Relaxed structures from a DFT study of these cases:
- a single Ir adatom on bare β-Mo2N(001)
- a 2-atom Ir cluster on bare β-Mo2N(001)
- a 3-atom Ir cluster on bare β-Mo2N(001)
- a 4-atom Ir cluster on bare β-Mo2N(001)
- a 5-atom Ir cluster on bare β-Mo2N(001)
- a 6-atom Ir cluster on bare β-Mo2N(001)

They can include metastable forms and reference structures, such as a clean host or a free molecule. Learned potentials proposed many of the starting structures, and made any amorphous part.

A slab (Ir2Mo64N32), relaxed in PBEsol with the first 48 atoms held:
98
Lattice="12.0144 0 0 0 12.0144 0 0 0 24.9" pbc="T T F"
Mo 3.004 0 2
Mo 9.011 0 2
Mo 0 3.004 2
Mo 6.007 3.004 2
Mo 3.004 6.007 2
Mo 9.011 6.007 2
Mo 0 9.011 2
Mo 6.007 9.011 2
N 4.505 1.502 2.11
N 10.513 1.502 2.11
N 1.502 4.505 2.11
N 7.509 4.505 2.11
N 4.505 7.509 2.11
N 10.513 7.509 2.11
N 1.502 10.513 2.11
N 7.509 10.513 2.11
Mo 0 0 2.221
Mo 6.007 0 2.221
Mo 3.004 3.004 2.221
Mo 9.011 3.004 2.221
Mo 0 6.007 2.221
Mo 6.007 6.007 2.221
Mo 3.004 9.011 2.221
Mo 9.011 9.011 2.221
Mo 1.502 1.502 3.975
Mo 7.509 1.502 3.975
Mo 4.505 4.505 3.975
Mo 10.513 4.505 3.975
Mo 1.502 7.509 3.975
Mo 7.509 7.509 3.975
Mo 4.505 10.513 3.975
Mo 10.513 10.513 3.975
N 3.004 0 4.085
N 9.011 0 4.085
N 0 3.004 4.085
N 6.007 3.004 4.085
N 3.004 6.007 4.085
N 9.011 6.007 4.085
N 0 9.011 4.085
N 6.007 9.011 4.085
Mo 4.505 1.502 4.196
Mo 10.513 1.502 4.196
Mo 1.502 4.505 4.196
Mo 7.509 4.505 4.196
Mo 4.505 7.509 4.196
Mo 10.513 7.509 4.196
Mo 1.502 10.513 4.196
Mo 7.509 10.513 4.196
N 4.509 4.495 6.045
N 7.508 7.504 6.045
N 10.506 10.509 6.04
Mo 6.025 0.02 6.128
Mo 11.948 0.076 6.106
N 1.495 1.5 6.065
N 7.515 1.507 6.057
Mo 9.006 3.026 6.139
N 10.505 4.521 6.051
Mo 0.003 6.022 6.141
Mo 6.043 5.979 6.114
N 1.506 7.508 6.083
Mo 9.004 9.013 6.148
N 4.496 10.488 6.089
Mo 2.986 2.994 6.158
Mo 6.045 3.033 6.237
Mo 3.011 11.993 6.231
Mo 9.02 0.018 6.252
Mo 11.998 3.021 6.25
Mo 2.995 5.956 6.251
Mo 9.013 6.016 6.266
Mo 2.989 8.998 6.291
Mo 6.003 9.001 6.26
Mo 11.982 8.955 6.266
Mo 10.497 1.537 7.933
Mo 1.485 4.456 7.932
Mo 7.505 4.499 7.938
Mo 10.505 7.53 7.933
Mo 7.529 10.523 7.922
Mo 4.458 1.463 8.009
Mo 7.559 1.576 8.027
Mo 4.543 4.431 8.012
Mo 10.51 4.492 8.017
Mo 4.472 7.315 8.05
Mo 7.502 7.54 8.014
Mo 10.524 10.512 8.006
Mo 1.363 10.659 7.983
Mo 1.582 1.466 8.061
Mo 1.484 7.309 8.114
Mo 4.724 10.731 8.089
N 6.175 0.126 8.319
N 11.902 0.102 8.281
N 2.998 3.046 8.309
N 9.027 3.047 8.335
N 6.068 5.962 8.289
N 11.945 5.967 8.318
N 9.012 9.024 8.312
Ir 2.999 9.303 9.212
N 3.036 7.353 9.35
Ir 2.997 11.819 9.625

A slab (Ir2Mo64N32, net moment 0.4 μB), relaxed in r2SCAN+rVV10 with the first 48 atoms held:
98
Lattice="12.0144 0 0 0 12.0144 0 0 0 24.9" pbc="T T F"
Mo 3.004 0 2
Mo 9.011 0 2
Mo 0 3.004 2
Mo 6.007 3.004 2
Mo 3.004 6.007 2
Mo 9.011 6.007 2
Mo 0 9.011 2
Mo 6.007 9.011 2
N 4.505 1.502 2.11
N 10.513 1.502 2.11
N 1.502 4.505 2.11
N 7.509 4.505 2.11
N 4.505 7.509 2.11
N 10.513 7.509 2.11
N 1.502 10.513 2.11
N 7.509 10.513 2.11
Mo 0 0 2.221
Mo 6.007 0 2.221
Mo 3.004 3.004 2.221
Mo 9.011 3.004 2.221
Mo 0 6.007 2.221
Mo 6.007 6.007 2.221
Mo 3.004 9.011 2.221
Mo 9.011 9.011 2.221
Mo 1.502 1.502 3.975
Mo 7.509 1.502 3.975
Mo 4.505 4.505 3.975
Mo 10.513 4.505 3.975
Mo 1.502 7.509 3.975
Mo 7.509 7.509 3.975
Mo 4.505 10.513 3.975
Mo 10.513 10.513 3.975
N 3.004 0 4.085
N 9.011 0 4.085
N 0 3.004 4.085
N 6.007 3.004 4.085
N 3.004 6.007 4.085
N 9.011 6.007 4.085
N 0 9.011 4.085
N 6.007 9.011 4.085
Mo 4.505 1.502 4.196
Mo 10.513 1.502 4.196
Mo 1.502 4.505 4.196
Mo 7.509 4.505 4.196
Mo 4.505 7.509 4.196
Mo 10.513 7.509 4.196
Mo 1.502 10.513 4.196
Mo 7.509 10.513 4.196
N 1.512 1.484 6.068
N 7.508 1.495 6.072
N 4.498 4.503 6.075
N 10.53 4.488 6.074
N 1.494 7.489 6.114
N 7.502 7.498 6.078
Mo 8.953 9.052 6.102
N 4.504 10.51 6.066
N 10.507 10.514 6.056
Mo -0.001 0.004 6.171
Mo 3.051 2.966 6.157
Mo 9.006 2.995 6.162
Mo 6.01 6.012 6.186
Mo 3.01 9.015 6.152
Mo 6.012 12.009 6.153
Mo 3.018 0.002 6.29
Mo 0.006 2.968 6.273
Mo 5.99 2.975 6.285
Mo 2.998 6.021 6.336
Mo 8.985 5.96 6.254
Mo 12.008 5.979 6.283
Mo 0.047 9.037 6.281
Mo 6.002 9.017 6.284
Mo 9.005 12.004 6.29
Mo 1.499 10.534 7.948
Mo 7.491 10.517 7.947
Mo 1.504 1.513 8.047
Mo 4.531 1.484 7.958
Mo 10.525 1.502 7.955
Mo 1.595 4.381 7.981
Mo 7.544 4.55 8.046
Mo 4.512 7.496 7.962
Mo 4.538 10.528 8.048
Mo 10.566 10.509 8.042
Mo 7.464 1.452 8.055
Mo 10.306 4.374 8.098
Mo 4.518 4.482 8.059
Mo 7.57 7.372 8.101
Mo 10.369 7.677 8.059
Mo 1.593 7.757 8.156
N 8.898 2.866 8.347
N 8.928 9.116 8.27
N 0.014 0.011 8.355
N 3.109 2.912 8.395
N 0.024 5.437 8.365
N 5.95 6.002 8.355
N 3.091 9.1 8.389
N 5.992 12.001 8.382
Ir 9.326 6.121 9.684
Ir 0.005 6.794 9.724

A slab (Ir2Mo64N32), relaxed in RPBE with the first 48 atoms held:
98
Lattice="12.0144 0 0 0 12.0144 0 0 0 24.9" pbc="T T F"
Mo 3.004 0 2
Mo 9.011 0 2
Mo 0 3.004 2
Mo 6.007 3.004 2
Mo 3.004 6.007 2
Mo 9.011 6.007 2
Mo 0 9.011 2
Mo 6.007 9.011 2
N 4.505 1.502 2.11
N 10.513 1.502 2.11
N 1.502 4.505 2.11
N 7.509 4.505 2.11
N 4.505 7.509 2.11
N 10.513 7.509 2.11
N 1.502 10.513 2.11
N 7.509 10.513 2.11
Mo 0 0 2.221
Mo 6.007 0 2.221
Mo 3.004 3.004 2.221
Mo 9.011 3.004 2.221
Mo 0 6.007 2.221
Mo 6.007 6.007 2.221
Mo 3.004 9.011 2.221
Mo 9.011 9.011 2.221
Mo 1.502 1.502 3.975
Mo 7.509 1.502 3.975
Mo 4.505 4.505 3.975
Mo 10.513 4.505 3.975
Mo 1.502 7.509 3.975
Mo 7.509 7.509 3.975
Mo 4.505 10.513 3.975
Mo 10.513 10.513 3.975
N 3.004 0 4.085
N 9.011 0 4.085
N 0 3.004 4.085
N 6.007 3.004 4.085
N 3.004 6.007 4.085
N 9.011 6.007 4.085
N 0 9.011 4.085
N 6.007 9.011 4.085
Mo 4.505 1.502 4.196
Mo 10.513 1.502 4.196
Mo 1.502 4.505 4.196
Mo 7.509 4.505 4.196
Mo 4.505 7.509 4.196
Mo 10.513 7.509 4.196
Mo 1.502 10.513 4.196
Mo 7.509 10.513 4.196
N 1.517 1.491 6.115
N 7.514 1.5 6.119
N 4.506 4.507 6.124
N 10.532 4.507 6.128
N 7.507 7.502 6.126
N 4.507 10.514 6.115
N 10.515 10.515 6.103
Mo 0.007 0.001 6.237
Mo 6.01 0.001 6.224
Mo 3.052 2.97 6.218
Mo 9.012 3.002 6.232
N 1.495 7.49 6.18
Mo 3.003 9.017 6.228
Mo 8.963 9.043 6.185
Mo 9.013 -0.001 6.34
Mo 0.021 2.985 6.327
Mo 5.994 2.977 6.334
Mo 6.017 6.009 6.261
Mo 9.003 5.983 6.307
Mo 0.048 9.039 6.338
Mo 5.996 9.011 6.335
Mo 3.013 12.009 6.342
Mo 2.999 6.014 6.392
Mo 11.992 6.003 6.387
Mo 10.527 1.508 8.047
Mo 1.5 10.524 8.048
Mo 7.492 10.523 8.04
Mo 1.511 1.514 8.118
Mo 4.536 1.483 8.055
Mo 7.474 1.466 8.127
Mo 1.583 4.392 8.085
Mo 4.529 4.479 8.132
Mo 4.504 7.493 8.062
Mo 4.53 10.514 8.122
Mo 10.55 10.517 8.113
Mo 10.362 4.415 8.178
Mo 7.579 4.566 8.16
Mo 7.577 7.407 8.178
Mo 10.37 7.633 8.185
Mo 1.571 7.703 8.253
N 8.938 2.884 8.445
N 8.947 9.12 8.388
N 0.018 0.009 8.457
N 3.1 2.923 8.5
N 0.056 5.519 8.541
N 5.957 6.012 8.459
N 3.064 9.076 8.498
N 5.993 12.003 8.489
Ir 9.24 6.095 9.853
Ir 11.992 6.855 9.96

A slab (Ir2Mo64N32, net moment 0.8 μB), relaxed in r2SCAN+rVV10 with the first 48 atoms held:
98
Lattice="12.0144 0 0 0 12.0144 0 0 0 24.9" pbc="T T F"
Mo 3.004 0 2
Mo 9.011 0 2
Mo 0 3.004 2
Mo 6.007 3.004 2
Mo 3.004 6.007 2
Mo 9.011 6.007 2
Mo 0 9.011 2
Mo 6.007 9.011 2
N 4.505 1.502 2.11
N 10.513 1.502 2.11
N 1.502 4.505 2.11
N 7.509 4.505 2.11
N 4.505 7.509 2.11
N 10.513 7.509 2.11
N 1.502 10.513 2.11
N 7.509 10.513 2.11
Mo 0 0 2.221
Mo 6.007 0 2.221
Mo 3.004 3.004 2.221
Mo 9.011 3.004 2.221
Mo 0 6.007 2.221
Mo 6.007 6.007 2.221
Mo 3.004 9.011 2.221
Mo 9.011 9.011 2.221
Mo 1.502 1.502 3.975
Mo 7.509 1.502 3.975
Mo 4.505 4.505 3.975
Mo 10.513 4.505 3.975
Mo 1.502 7.509 3.975
Mo 7.509 7.509 3.975
Mo 4.505 10.513 3.975
Mo 10.513 10.513 3.975
N 3.004 0 4.085
N 9.011 0 4.085
N 0 3.004 4.085
N 6.007 3.004 4.085
N 3.004 6.007 4.085
N 9.011 6.007 4.085
N 0 9.011 4.085
N 6.007 9.011 4.085
Mo 4.505 1.502 4.196
Mo 10.513 1.502 4.196
Mo 1.502 4.505 4.196
Mo 7.509 4.505 4.196
Mo 4.505 7.509 4.196
Mo 10.513 7.509 4.196
Mo 1.502 10.513 4.196
Mo 7.509 10.513 4.196
N 1.5 1.502 6.077
N 7.506 1.502 6.068
N 4.506 4.503 6.068
N 10.501 4.515 6.07
N 1.499 7.509 6.067
N 7.518 7.498 6.07
N 4.505 10.511 6.077
N 10.513 10.51 6.068
Mo 0.007 0.004 6.163
Mo 2.998 2.995 6.164
Mo 9.001 3.01 6.176
Mo 6.013 5.997 6.176
Mo 12.008 6.017 6.177
Mo 3.008 9.018 6.162
Mo 9.02 9.004 6.176
Mo 5.999 12.009 6.164
Mo 3.003 -0.001 6.292
Mo 9.01 0 6.3
Mo 6.045 3.042 6.277
Mo 11.996 3.02 6.287
Mo 3.003 6.007 6.301
Mo 9.01 6.007 6.309
Mo 6.024 8.992 6.287
Mo 11.975 8.971 6.277
Mo 10.514 1.505 7.959
Mo 1.498 4.502 7.959
Mo 7.502 4.498 7.967
Mo 4.508 7.511 7.959
Mo 10.518 7.515 7.966
Mo 7.506 10.509 7.958
Mo 1.526 1.477 8.101
Mo 4.475 1.472 8.05
Mo 7.515 1.514 8.056
Mo 4.518 4.512 8.056
Mo 10.532 4.486 8.056
Mo 1.488 7.501 8.055
Mo 7.489 7.528 8.055
Mo 1.532 10.542 8.052
Mo 4.482 10.539 8.101
Mo 10.505 10.5 8.055
N 11.958 0.008 8.303
N 2.995 3.059 8.304
N 3.012 8.954 8.302
N 6.063 12.006 8.305
N 9.009 3.014 8.367
N 6.018 6.005 8.367
N 12.003 6.008 8.367
N 9.012 9 8.366
Ir 3.003 -0.001 9.639
Ir 3.008 0.003 11.921

A slab (Ir2Mo64N32, net moment 1.2 μB), relaxed in RPBE with the first 48 atoms held:
98
Lattice="12.0144 0 0 0 12.0144 0 0 0 24.9" pbc="T T F"
Mo 3.004 0 2
Mo 9.011 0 2
Mo 0 3.004 2
Mo 6.007 3.004 2
Mo 3.004 6.007 2
Mo 9.011 6.007 2
Mo 0 9.011 2
Mo 6.007 9.011 2
N 4.505 1.502 2.11
N 10.513 1.502 2.11
N 1.502 4.505 2.11
N 7.509 4.505 2.11
N 4.505 7.509 2.11
N 10.513 7.509 2.11
N 1.502 10.513 2.11
N 7.509 10.513 2.11
Mo 0 0 2.221
Mo 6.007 0 2.221
Mo 3.004 3.004 2.221
Mo 9.011 3.004 2.221
Mo 0 6.007 2.221
Mo 6.007 6.007 2.221
Mo 3.004 9.011 2.221
Mo 9.011 9.011 2.221
Mo 1.502 1.502 3.975
Mo 7.509 1.502 3.975
Mo 4.505 4.505 3.975
Mo 10.513 4.505 3.975
Mo 1.502 7.509 3.975
Mo 7.509 7.509 3.975
Mo 4.505 10.513 3.975
Mo 10.513 10.513 3.975
N 3.004 0 4.085
N 9.011 0 4.085
N 0 3.004 4.085
N 6.007 3.004 4.085
N 3.004 6.007 4.085
N 9.011 6.007 4.085
N 0 9.011 4.085
N 6.007 9.011 4.085
Mo 4.505 1.502 4.196
Mo 10.513 1.502 4.196
Mo 1.502 4.505 4.196
Mo 7.509 4.505 4.196
Mo 4.505 7.509 4.196
Mo 10.513 7.509 4.196
Mo 1.502 10.513 4.196
Mo 7.509 10.513 4.196
N 1.502 1.502 6.13
N 7.507 1.501 6.12
N 4.505 4.503 6.12
N 10.505 4.513 6.122
N 1.502 7.511 6.12
N 7.517 7.501 6.122
N 4.505 10.513 6.13
N 10.515 10.513 6.12
Mo 0.013 0.005 6.246
Mo 2.998 2.99 6.247
Mo 9.002 3.009 6.245
Mo 6.012 5.998 6.245
Mo 12.01 6.016 6.245
Mo 3.009 9.024 6.246
Mo 9.02 9.006 6.245
Mo 5.994 12.009 6.247
Mo 3.004 0 6.335
Mo 6.04 3.036 6.328
Mo 11.999 3.019 6.346
Mo 6.023 8.995 6.346
Mo 11.982 8.978 6.328
Mo 9.011 0 6.354
Mo 3.004 6.007 6.354
Mo 9.011 6.007 6.359
Mo 7.515 1.518 8.131
Mo 10.514 1.507 8.059
Mo 1.496 4.505 8.059
Mo 4.522 4.512 8.131
Mo 7.5 4.496 8.061
Mo 10.53 4.489 8.131
Mo 1.485 7.503 8.131
Mo 4.511 7.51 8.059
Mo 7.492 7.526 8.131
Mo 10.522 7.518 8.061
Mo 7.508 10.507 8.058
Mo 10.506 10.496 8.131
Mo 1.543 1.461 8.19
Mo 4.458 1.455 8.16
Mo 1.55 10.56 8.16
Mo 4.465 10.555 8.19
N 11.953 0.008 8.42
N 2.996 3.066 8.42
N 3.012 8.949 8.419
N 6.069 12.007 8.42
N 9.008 3.017 8.476
N 6.021 6.004 8.476
N 12.001 6.01 8.476
N 9.014 8.997 8.476
Ir 3.003 -0.001 9.835
Ir 3.002 12.012 12.135

A slab (Ir3Mo64N32), relaxed in PBEsol with the first 48 atoms held:
99
Lattice="12.0144 0 0 0 12.0144 0 0 0 24.9" pbc="T T F"
Mo 3.004 0 2
Mo 9.011 0 2
Mo 0 3.004 2
Mo 6.007 3.004 2
Mo 3.004 6.007 2
Mo 9.011 6.007 2
Mo 0 9.011 2
Mo 6.007 9.011 2
N 4.505 1.502 2.11
N 10.513 1.502 2.11
N 1.502 4.505 2.11
N 7.509 4.505 2.11
N 4.505 7.509 2.11
N 10.513 7.509 2.11
N 1.502 10.513 2.11
N 7.509 10.513 2.11
Mo 0 0 2.221
Mo 6.007 0 2.221
Mo 3.004 3.004 2.221
Mo 9.011 3.004 2.221
Mo 0 6.007 2.221
Mo 6.007 6.007 2.221
Mo 3.004 9.011 2.221
Mo 9.011 9.011 2.221
Mo 1.502 1.502 3.975
Mo 7.509 1.502 3.975
Mo 4.505 4.505 3.975
Mo 10.513 4.505 3.975
Mo 1.502 7.509 3.975
Mo 7.509 7.509 3.975
Mo 4.505 10.513 3.975
Mo 10.513 10.513 3.975
N 3.004 0 4.085
N 9.011 0 4.085
N 0 3.004 4.085
N 6.007 3.004 4.085
N 3.004 6.007 4.085
N 9.011 6.007 4.085
N 0 9.011 4.085
N 6.007 9.011 4.085
Mo 4.505 1.502 4.196
Mo 10.513 1.502 4.196
Mo 1.502 4.505 4.196
Mo 7.509 4.505 4.196
Mo 4.505 7.509 4.196
Mo 10.513 7.509 4.196
Mo 1.502 10.513 4.196
Mo 7.509 10.513 4.196
N 1.489 7.52 6.038
N 7.513 7.51 6.049
N 1.504 1.479 6.056
N 7.511 1.501 6.08
N 4.495 4.509 6.087
N 10.507 4.503 6.068
Mo 6.024 6.019 6.129
Mo 11.955 6.053 6.11
Mo 3.003 9.015 6.148
Mo 9.022 8.999 6.134
N 4.519 10.5 6.051
N 10.512 10.506 6.055
Mo 2.974 3.001 6.188
Mo 6.03 3.049 6.245
Mo 9.012 3.004 6.177
Mo 11.994 2.97 6.23
Mo 9.034 6.032 6.249
Mo 3.036 6.059 6.231
Mo 2.961 11.947 6.224
Mo 6.085 11.963 6.15
Mo 12.008 12.01 6.158
Mo 6.024 9.019 6.256
Mo 12.006 9 6.258
Mo 9.007 11.986 6.256
Mo 4.498 7.544 7.933
Mo 10.503 7.501 7.948
Mo 1.521 10.508 7.943
Mo 4.614 1.364 7.975
Mo 10.542 1.54 8.044
Mo 7.455 4.419 8.047
Mo 1.428 4.66 8.03
Mo 1.543 7.513 8.009
Mo 7.546 7.529 8.018
Mo 4.499 10.545 8.018
Mo 7.546 10.482 7.951
Mo 10.477 10.47 8.025
Mo 1.321 1.352 8.064
Mo 7.438 1.554 8.082
Mo 10.598 4.396 8.082
Mo 4.657 4.726 8.102
N 3.023 2.523 8.189
N 9.014 2.998 8.303
N 6.08 6.132 8.306
N 11.977 6.093 8.26
N 3.014 9.025 8.311
N 9.024 8.986 8.335
N 6.123 11.892 8.32
N 11.919 11.879 8.326
Ir 5.625 3.032 9.624
Ir 0.392 3.114 9.639
Ir 3.022 3.575 9.77

A slab (Ir3Mo64N32), relaxed in PBEsol with the first 48 atoms held:
99
Lattice="12.0144 0 0 0 12.0144 0 0 0 24.9" pbc="T T F"
Mo 3.004 0 2
Mo 9.011 0 2
Mo 0 3.004 2
Mo 6.007 3.004 2
Mo 3.004 6.007 2
Mo 9.011 6.007 2
Mo 0 9.011 2
Mo 6.007 9.011 2
N 4.505 1.502 2.11
N 10.513 1.502 2.11
N 1.502 4.505 2.11
N 7.509 4.505 2.11
N 4.505 7.509 2.11
N 10.513 7.509 2.11
N 1.502 10.513 2.11
N 7.509 10.513 2.11
Mo 0 0 2.221
Mo 6.007 0 2.221
Mo 3.004 3.004 2.221
Mo 9.011 3.004 2.221
Mo 0 6.007 2.221
Mo 6.007 6.007 2.221
Mo 3.004 9.011 2.221
Mo 9.011 9.011 2.221
Mo 1.502 1.502 3.975
Mo 7.509 1.502 3.975
Mo 4.505 4.505 3.975
Mo 10.513 4.505 3.975
Mo 1.502 7.509 3.975
Mo 7.509 7.509 3.975
Mo 4.505 10.513 3.975
Mo 10.513 10.513 3.975
N 3.004 0 4.085
N 9.011 0 4.085
N 0 3.004 4.085
N 6.007 3.004 4.085
N 3.004 6.007 4.085
N 9.011 6.007 4.085
N 0 9.011 4.085
N 6.007 9.011 4.085
Mo 4.505 1.502 4.196
Mo 10.513 1.502 4.196
Mo 1.502 4.505 4.196
Mo 7.509 4.505 4.196
Mo 4.505 7.509 4.196
Mo 10.513 7.509 4.196
Mo 1.502 10.513 4.196
Mo 7.509 10.513 4.196
N 7.495 1.519 6.042
N 4.508 4.502 6.048
N 10.511 4.508 6.04
N 1.519 7.494 6.041
N 7.507 7.497 6.049
N 4.509 10.511 6.044
Mo 5.994 0.029 6.136
N 1.504 1.517 6.051
Mo 2.998 3.015 6.147
Mo 8.98 3.018 6.111
Mo 0.008 6.01 6.147
Mo 6.012 5.986 6.128
Mo 3.034 8.961 6.147
Mo 9 0.041 6.219
Mo 12.001 0.016 6.174
Mo 3.055 0.067 6.23
Mo 0.043 3.051 6.239
Mo 8.972 5.96 6.246
Mo 5.963 8.956 6.227
Mo 9.017 8.976 6.155
N 10.525 10.511 6.153
Mo 6.006 3.016 6.253
Mo 3.036 5.994 6.25
Mo 0.024 8.995 6.324
Mo 4.504 1.51 7.937
Mo 1.52 4.531 7.94
Mo 7.526 4.49 7.941
Mo 4.539 7.492 7.944
Mo 1.585 1.668 8.034
Mo 4.529 4.516 8.015
Mo 10.546 4.479 8.011
Mo 7.429 7.445 8.016
Mo 10.518 7.446 8.042
Mo 1.472 7.53 8.049
Mo 4.5 10.506 8.008
Mo 7.422 10.542 8.029
Mo 1.725 10.551 8.002
Mo 7.558 1.458 8.074
Mo 10.4 1.486 8.119
N 0.431 0.05 8.169
Mo 9.991 10.456 8.172
N 5.934 0.041 8.267
N 9.009 3.055 8.264
N 0.024 5.951 8.283
N 5.997 5.951 8.334
N 8.811 8.841 8.3
N 3.115 8.914 8.302
N 3.077 3.094 8.351
Ir 11.924 9.236 9.2
Ir 8.93 0.069 9.734
Ir 11.479 11.724 9.799

A slab (Ir3Mo64N32), relaxed in PBEsol with the first 48 atoms held:
99
Lattice="12.0144 0 0 0 12.0144 0 0 0 24.9" pbc="T T F"
Mo 3.004 0 2
Mo 9.011 0 2
Mo 0 3.004 2
Mo 6.007 3.004 2
Mo 3.004 6.007 2
Mo 9.011 6.007 2
Mo 0 9.011 2
Mo 6.007 9.011 2
N 4.505 1.502 2.11
N 10.513 1.502 2.11
N 1.502 4.505 2.11
N 7.509 4.505 2.11
N 4.505 7.509 2.11
N 10.513 7.509 2.11
N 1.502 10.513 2.11
N 7.509 10.513 2.11
Mo 0 0 2.221
Mo 6.007 0 2.221
Mo 3.004 3.004 2.221
Mo 9.011 3.004 2.221
Mo 0 6.007 2.221
Mo 6.007 6.007 2.221
Mo 3.004 9.011 2.221
Mo 9.011 9.011 2.221
Mo 1.502 1.502 3.975
Mo 7.509 1.502 3.975
Mo 4.505 4.505 3.975
Mo 10.513 4.505 3.975
Mo 1.502 7.509 3.975
Mo 7.509 7.509 3.975
Mo 4.505 10.513 3.975
Mo 10.513 10.513 3.975
N 3.004 0 4.085
N 9.011 0 4.085
N 0 3.004 4.085
N 6.007 3.004 4.085
N 3.004 6.007 4.085
N 9.011 6.007 4.085
N 0 9.011 4.085
N 6.007 9.011 4.085
Mo 4.505 1.502 4.196
Mo 10.513 1.502 4.196
Mo 1.502 4.505 4.196
Mo 7.509 4.505 4.196
Mo 4.505 7.509 4.196
Mo 10.513 7.509 4.196
Mo 1.502 10.513 4.196
Mo 7.509 10.513 4.196
N 4.479 4.524 6.047
N 7.497 7.52 6.047
N 4.505 10.527 6.047
N 10.538 10.49 6.039
N 1.506 1.508 6.066
N 10.514 4.531 6.056
Mo 5.944 6.044 6.143
N 1.497 7.521 6.053
Mo 2.991 9.02 6.123
Mo 9.027 8.987 6.139
Mo 0.047 11.98 6.097
Mo 5.976 0.063 6.196
N 7.513 1.518 6.211
Mo 3 2.987 6.177
Mo 9.002 3.005 6.175
Mo 0.039 3.057 6.221
Mo 0.01 6.012 6.153
Mo 9.061 6.069 6.216
Mo 5.932 8.953 6.225
Mo 2.98 11.985 6.25
Mo 9.029 11.969 6.192
Mo 5.974 3.021 6.324
Mo 2.992 6.044 6.257
Mo 12.01 9.015 6.261
Mo 4.461 7.539 7.943
Mo 10.494 7.515 7.939
Mo 7.459 10.363 7.937
Mo 1.494 10.511 7.933
Mo 10.653 1.371 8.016
Mo 1.479 4.47 8.008
Mo 4.512 4.471 8.042
Mo 7.48 4.746 7.981
Mo 7.478 7.494 8.008
Mo 1.516 7.562 8.018
Mo 4.449 10.468 8.015
Mo 10.389 10.542 8.009
Mo 4.472 1.477 8.065
Mo 1.406 1.617 8.079
Mo 10.735 4.651 8.065
Mo 7.685 0.884 8.21
N 9.017 3.549 8.154
N 0.03 11.904 8.247
N 2.993 3.003 8.305
N 0.111 6.142 8.335
N 5.866 6.122 8.322
N 2.976 9.022 8.336
N 9.002 8.965 8.312
N 5.928 11.81 8.343
Ir 6.361 2.808 9.107
Ir 8.96 2.436 9.691
Ir 11.615 2.892 9.679

A slab (Ir3Mo64N32), relaxed in PBEsol with the first 48 atoms held:
99
Lattice="12.0144 0 0 0 12.0144 0 0 0 24.9" pbc="T T F"
Mo 3.004 0 2
Mo 9.011 0 2
Mo 0 3.004 2
Mo 6.007 3.004 2
Mo 3.004 6.007 2
Mo 9.011 6.007 2
Mo 0 9.011 2
Mo 6.007 9.011 2
N 4.505 1.502 2.11
N 10.513 1.502 2.11
N 1.502 4.505 2.11
N 7.509 4.505 2.11
N 4.505 7.509 2.11
N 10.513 7.509 2.11
N 1.502 10.513 2.11
N 7.509 10.513 2.11
Mo 0 0 2.221
Mo 6.007 0 2.221
Mo 3.004 3.004 2.221
Mo 9.011 3.004 2.221
Mo 0 6.007 2.221
Mo 6.007 6.007 2.221
Mo 3.004 9.011 2.221
Mo 9.011 9.011 2.221
Mo 1.502 1.502 3.975
Mo 7.509 1.502 3.975
Mo 4.505 4.505 3.975
Mo 10.513 4.505 3.975
Mo 1.502 7.509 3.975
Mo 7.509 7.509 3.975
Mo 4.505 10.513 3.975
Mo 10.513 10.513 3.975
N 3.004 0 4.085
N 9.011 0 4.085
N 0 3.004 4.085
N 6.007 3.004 4.085
N 3.004 6.007 4.085
N 9.011 6.007 4.085
N 0 9.011 4.085
N 6.007 9.011 4.085
Mo 4.505 1.502 4.196
Mo 10.513 1.502 4.196
Mo 1.502 4.505 4.196
Mo 7.509 4.505 4.196
Mo 4.505 7.509 4.196
Mo 10.513 7.509 4.196
Mo 1.502 10.513 4.196
Mo 7.509 10.513 4.196
Mo 3.035 2.972 6.05
Mo 11.984 6.038 6.047
N 1.502 1.493 6.06
N 7.519 1.496 6.055
N 4.515 4.505 6.06
N 10.505 4.504 6.06
N 1.503 7.516 6.06
N 7.5 7.513 6.055
Mo 8.994 9.027 6.14
N 4.511 10.503 6.055
N 10.508 10.521 6.055
Mo 6.024 11.997 6.142
Mo 0.003 0.011 6.18
Mo 11.923 2.911 6.207
Mo 9.022 3.006 6.18
Mo 5.996 6.004 6.18
Mo 3.096 6.099 6.207
Mo 3.002 8.999 6.18
Mo 6.016 2.993 6.258
Mo 9.002 6.016 6.257
Mo 6.027 9.03 6.264
Mo 12.006 9.021 6.258
Mo 3.016 12.007 6.258
Mo 8.992 11.995 6.264
Mo 4.509 1.498 7.917
Mo 10.51 7.511 7.914
Mo 7.51 10.512 7.947
Mo 7.485 1.498 8.025
Mo 10.553 1.542 8.047
Mo 1.502 4.505 7.95
Mo 7.509 4.505 7.96
Mo 4.465 7.469 8.046
Mo 7.534 7.512 8.024
Mo 1.503 10.513 7.959
Mo 4.51 10.537 8.025
Mo 10.511 10.489 8.025
Mo 1.38 1.515 8.077
N 3.077 2.93 8.112
Mo 10.525 4.384 8.077
Mo 4.493 4.627 8.077
N 11.942 6.08 8.109
Mo 1.623 7.497 8.077
N 8.951 2.978 8.325
N 6.068 6.031 8.324
N 8.993 9.03 8.322
N 3.029 9.071 8.325
N 6.028 11.994 8.321
N 11.991 11.954 8.324
Ir 0.275 3.281 9.638
Ir 2.727 5.733 9.637
Ir 1.495 4.513 11.244
